Relaxed structures from a DFT study of SiF3CH3 adsorbed on Ru/Si-terminated CsCl-type RuSi(110)

They can include metastable forms and reference structures, such as a clean host or a free molecule. Learned potentials proposed many of the starting structures, and made any amorphous part.

A slab (CF3H3Ru32Si33), relaxed in rev-vdW-DF2 with the first 32 atoms held:
72
Lattice="10.1525 0 0 -3.3842 9.5719 0 0 0 25" pbc="T T F"
Ru 0.846 1.196 6
Si 3.384 1.196 6
Ru 5.922 1.196 6
Si 8.46 1.196 6
Si 0 3.59 6
Ru 2.538 3.59 6
Si 5.076 3.59 6
Ru 7.614 3.59 6
Ru -0.846 5.982 6
Si 1.692 5.982 6
Ru 4.23 5.982 6
Si 6.768 5.982 6
Si -1.692 8.375 6
Ru 0.846 8.375 6
Si 3.384 8.375 6
Ru 5.922 8.375 6
Si 0 0 8.072
Ru 2.538 0 8.072
Si 5.076 0 8.072
Ru 7.614 0 8.072
Ru -0.846 2.393 8.072
Si 1.692 2.393 8.072
Ru 4.23 2.393 8.072
Si 6.768 2.393 8.072
Si -1.692 4.786 8.072
Ru 0.846 4.786 8.072
Si 3.384 4.786 8.072
Ru 5.922 4.786 8.072
Ru -2.538 7.179 8.072
Si 0 7.179 8.072
Ru 2.538 7.179 8.072
Si 5.076 7.179 8.072
Ru 0.849 1.195 10.092
Ru 5.921 1.196 10.091
Ru 2.538 3.589 10.091
Ru 7.616 3.589 10.09
Ru -0.845 5.982 10.091
Ru 4.229 5.983 10.09
Ru 0.843 8.378 10.092
Ru 5.922 8.376 10.091
Si 3.384 1.196 10.185
Si 8.46 1.197 10.184
Si 0 3.589 10.184
Si 5.076 3.589 10.182
Si 1.693 5.982 10.184
Si 6.768 5.981 10.18
Si -1.691 8.377 10.184
Si 3.383 8.376 10.183
Ru 2.539 -0.001 12.132
Ru 7.613 0 12.127
Ru -0.844 2.392 12.127
Ru 4.232 2.396 12.126
Ru 0.846 4.786 12.127
Ru 5.923 4.786 12.124
Ru 2.538 7.181 12.126
Ru 7.613 7.176 12.124
Si 5.079 0.003 12.272
Si 1.695 2.398 12.268
Si 6.771 2.394 12.274
Si -1.692 4.784 12.275
Si 3.386 4.789 12.275
Si -0.001 7.174 12.263
Si 5.074 7.177 12.271
Si 6.763 9.569 12.264
H 7.424 7.116 15.025
F 2.331 0.162 15.331
F 0.247 7.559 15.697
C -2.57 7.439 16.068
Si -1.012 8.395 16.202
H 6.721 8.05 16.371
H 7.619 6.543 16.704
F -0.706 8.836 17.699

A slab (CF3H3Ru32Si33), relaxed in rev-vdW-DF2 with the first 32 atoms held:
72
Lattice="10.1525 0 0 -3.3842 9.5719 0 0 0 25" pbc="T T F"
Ru 0.846 1.196 6
Si 3.384 1.196 6
Ru 5.922 1.196 6
Si 8.46 1.196 6
Si 0 3.59 6
Ru 2.538 3.59 6
Si 5.076 3.59 6
Ru 7.614 3.59 6
Ru -0.846 5.982 6
Si 1.692 5.982 6
Ru 4.23 5.982 6
Si 6.768 5.982 6
Si -1.692 8.375 6
Ru 0.846 8.375 6
Si 3.384 8.375 6
Ru 5.922 8.375 6
Si 0 0 8.072
Ru 2.538 0 8.072
Si 5.076 0 8.072
Ru 7.614 0 8.072
Ru -0.846 2.393 8.072
Si 1.692 2.393 8.072
Ru 4.23 2.393 8.072
Si 6.768 2.393 8.072
Si -1.692 4.786 8.072
Ru 0.846 4.786 8.072
Si 3.384 4.786 8.072
Ru 5.922 4.786 8.072
Ru -2.538 7.179 8.072
Si 0 7.179 8.072
Ru 2.538 7.179 8.072
Si 5.076 7.179 8.072
Ru 0.847 1.196 10.091
Ru 5.921 1.197 10.09
Ru 2.536 3.591 10.092
Ru 7.614 3.59 10.091
Ru -0.843 5.981 10.092
Ru 4.229 5.982 10.091
Ru 0.846 8.375 10.091
Ru 5.924 8.374 10.09
Si 3.385 1.196 10.184
Si 8.46 1.195 10.18
Si 0.001 3.591 10.184
Si 5.076 3.59 10.183
Si 1.692 5.982 10.185
Si 6.768 5.983 10.184
Si -1.692 8.375 10.184
Si 3.384 8.375 10.182
Ru 2.538 0 12.127
Ru 7.615 0 12.124
Ru 4.23 2.395 12.126
Ru 9.305 2.39 12.125
Ru 0.847 4.785 12.132
Ru 5.921 4.786 12.127
Ru -2.536 7.178 12.127
Ru 2.54 7.182 12.126
Si 5.078 0.003 12.275
Si 1.691 2.388 12.262
Si 6.767 2.391 12.271
Si 3.387 4.789 12.271
Si 8.456 4.783 12.264
Si 0.002 7.184 12.268
Si 5.079 7.18 12.274
Si -3.384 9.57 12.275
H 9.136 2.357 15.022
F 0.704 4.947 15.33
F 1.964 2.748 15.693
C -0.856 2.68 16.064
Si 0.72 3.606 16.2
H 8.446 3.309 16.362
H 9.314 1.785 16.703
F 1.035 4.04 17.697

A slab (CF3H3Ru32Si33), relaxed in rev-vdW-DF2 with the first 32 atoms held:
72
Lattice="10.1525 0 0 -3.3842 9.5719 0 0 0 25" pbc="T T F"
Ru 0.846 1.196 6
Si 3.384 1.196 6
Ru 5.922 1.196 6
Si 8.46 1.196 6
Si 0 3.59 6
Ru 2.538 3.59 6
Si 5.076 3.59 6
Ru 7.614 3.59 6
Ru -0.846 5.982 6
Si 1.692 5.982 6
Ru 4.23 5.982 6
Si 6.768 5.982 6
Si -1.692 8.375 6
Ru 0.846 8.375 6
Si 3.384 8.375 6
Ru 5.922 8.375 6
Si 0 0 8.072
Ru 2.538 0 8.072
Si 5.076 0 8.072
Ru 7.614 0 8.072
Ru -0.846 2.393 8.072
Si 1.692 2.393 8.072
Ru 4.23 2.393 8.072
Si 6.768 2.393 8.072
Si -1.692 4.786 8.072
Ru 0.846 4.786 8.072
Si 3.384 4.786 8.072
Ru 5.922 4.786 8.072
Ru -2.538 7.179 8.072
Si 0 7.179 8.072
Ru 2.538 7.179 8.072
Si 5.076 7.179 8.072
Ru 0.845 1.198 10.091
Ru 5.921 1.198 10.092
Ru 2.54 3.588 10.092
Ru 7.613 3.591 10.092
Ru -0.846 5.981 10.09
Ru 4.233 5.981 10.092
Ru 0.846 8.376 10.09
Ru 5.921 8.376 10.09
Si 3.384 1.196 10.184
Si 8.461 1.196 10.185
Si 0 3.589 10.184
Si 5.078 3.588 10.185
Si 1.69 5.984 10.183
Si 6.769 5.982 10.183
Si -1.692 8.376 10.181
Si 3.384 8.376 10.183
Ru 7.613 -0.001 12.127
Ru 4.229 2.39 12.13
Ru 9.304 2.395 12.128
Ru 0.848 4.785 12.126
Ru 5.925 4.788 12.13
Ru -2.536 7.181 12.125
Ru 2.539 7.18 12.125
Ru -0.848 9.571 12.125
Si 3.383 4.788 12.242
Si 10.151 0.001 12.275
Si 1.687 2.389 12.274
Si 6.769 2.389 12.263
Si -1.685 4.792 12.27
Si 0.002 7.179 12.277
Si 5.079 7.184 12.271
Si 1.689 9.567 12.274
H 3.184 5.758 15.243
F 6.065 4.579 15.358
F 4.202 2.821 15.472
Si 4.766 4.137 16.175
C 3.515 5.475 16.253
H 3.936 6.366 16.74
H 2.635 5.148 16.825
F 5.265 3.704 17.622

A slab (CF3H3Ru32Si33), relaxed in rev-vdW-DF2 with the first 32 atoms held:
72
Lattice="10.1525 0 0 -3.3842 9.5719 0 0 0 25" pbc="T T F"
Ru 0.846 1.196 6
Si 3.384 1.196 6
Ru 5.922 1.196 6
Si 8.46 1.196 6
Si 0 3.59 6
Ru 2.538 3.59 6
Si 5.076 3.59 6
Ru 7.614 3.59 6
Ru -0.846 5.982 6
Si 1.692 5.982 6
Ru 4.23 5.982 6
Si 6.768 5.982 6
Si -1.692 8.375 6
Ru 0.846 8.375 6
Si 3.384 8.375 6
Ru 5.922 8.375 6
Si 0 0 8.072
Ru 2.538 0 8.072
Si 5.076 0 8.072
Ru 7.614 0 8.072
Ru -0.846 2.393 8.072
Si 1.692 2.393 8.072
Ru 4.23 2.393 8.072
Si 6.768 2.393 8.072
Si -1.692 4.786 8.072
Ru 0.846 4.786 8.072
Si 3.384 4.786 8.072
Ru 5.922 4.786 8.072
Ru -2.538 7.179 8.072
Si 0 7.179 8.072
Ru 2.538 7.179 8.072
Si 5.076 7.179 8.072
Ru 0.849 1.194 10.092
Ru 5.923 1.196 10.091
Ru 2.537 3.59 10.091
Ru 7.616 3.589 10.09
Ru -0.846 5.983 10.091
Ru 4.229 5.983 10.09
Ru 0.843 8.377 10.092
Ru 5.923 8.376 10.091
Si 3.383 1.195 10.184
Si 8.461 1.196 10.183
Si -0.001 3.59 10.184
Si 5.077 3.591 10.18
Si 1.692 5.982 10.184
Si 6.769 5.983 10.182
Si -1.692 8.376 10.185
Si 3.385 8.375 10.184
Ru 2.538 0.001 12.132
Ru 7.616 -0.001 12.127
Ru -0.846 2.391 12.126
Ru 4.232 2.396 12.125
Ru 0.846 4.786 12.127
Ru 5.922 4.786 12.124
Ru 2.535 7.18 12.127
Ru 7.613 7.176 12.127
Si 5.082 0.003 12.264
Si 1.693 2.398 12.263
Si 6.77 2.395 12.271
Si 3.384 4.788 12.276
Si 8.459 4.783 12.275
Si -0.002 7.174 12.268
Si 5.074 7.177 12.274
Si 6.765 9.569 12.271
H 4.444 2.418 15.041
F -0.706 9.428 15.329
F 1.454 2.074 15.697
C 4.272 2.093 16.081
Si 2.681 1.192 16.204
H 5.111 1.45 16.381
H 4.266 2.985 16.723
F 2.353 0.756 17.698

A slab (CF3H3Ru32Si33), relaxed in rev-vdW-DF2 with the first 32 atoms held:
72
Lattice="10.1525 0 0 -3.3842 9.5719 0 0 0 25" pbc="T T F"
Ru 0.846 1.196 6
Si 3.384 1.196 6
Ru 5.922 1.196 6
Si 8.46 1.196 6
Si 0 3.59 6
Ru 2.538 3.59 6
Si 5.076 3.59 6
Ru 7.614 3.59 6
Ru -0.846 5.982 6
Si 1.692 5.982 6
Ru 4.23 5.982 6
Si 6.768 5.982 6
Si -1.692 8.375 6
Ru 0.846 8.375 6
Si 3.384 8.375 6
Ru 5.922 8.375 6
Si 0 0 8.072
Ru 2.538 0 8.072
Si 5.076 0 8.072
Ru 7.614 0 8.072
Ru -0.846 2.393 8.072
Si 1.692 2.393 8.072
Ru 4.23 2.393 8.072
Si 6.768 2.393 8.072
Si -1.692 4.786 8.072
Ru 0.846 4.786 8.072
Si 3.384 4.786 8.072
Ru 5.922 4.786 8.072
Ru -2.538 7.179 8.072
Si 0 7.179 8.072
Ru 2.538 7.179 8.072
Si 5.076 7.179 8.072
Ru 0.846 1.197 10.09
Ru 5.92 1.199 10.092
Ru 2.54 3.589 10.092
Ru 7.612 3.591 10.092
Ru -0.845 5.981 10.091
Ru 4.232 5.981 10.092
Ru 0.848 8.375 10.091
Ru 5.921 8.375 10.09
Si 3.384 1.196 10.183
Si 8.463 1.195 10.183
Si 0.001 3.59 10.184
Si 5.075 3.591 10.185
Si 1.692 5.983 10.185
Si 6.768 5.983 10.183
Si -1.692 8.375 10.181
Si 3.384 8.375 10.184
Ru 7.613 0.001 12.126
Ru -0.847 2.394 12.126
Ru 4.228 2.391 12.13
Ru 0.847 4.784 12.128
Ru 5.924 4.789 12.13
Ru -2.536 7.181 12.125
Ru 2.54 7.178 12.128
Ru -0.847 9.569 12.125
Si 6.771 2.392 12.241
Si 10.151 0.001 12.277
Si 1.687 2.388 12.272
Si -1.688 4.79 12.274
Si 3.381 4.788 12.262
Si 0.002 7.178 12.275
Si 5.08 7.186 12.272
Si 1.69 9.566 12.273
H 7.381 2.071 15.269
F 4.3 2.554 15.384
F 5.712 4.694 15.4
Si 5.469 3.313 16.163
C 6.995 2.305 16.273
H 6.795 1.358 16.794
H 7.776 2.847 16.824
F 4.894 3.681 17.6
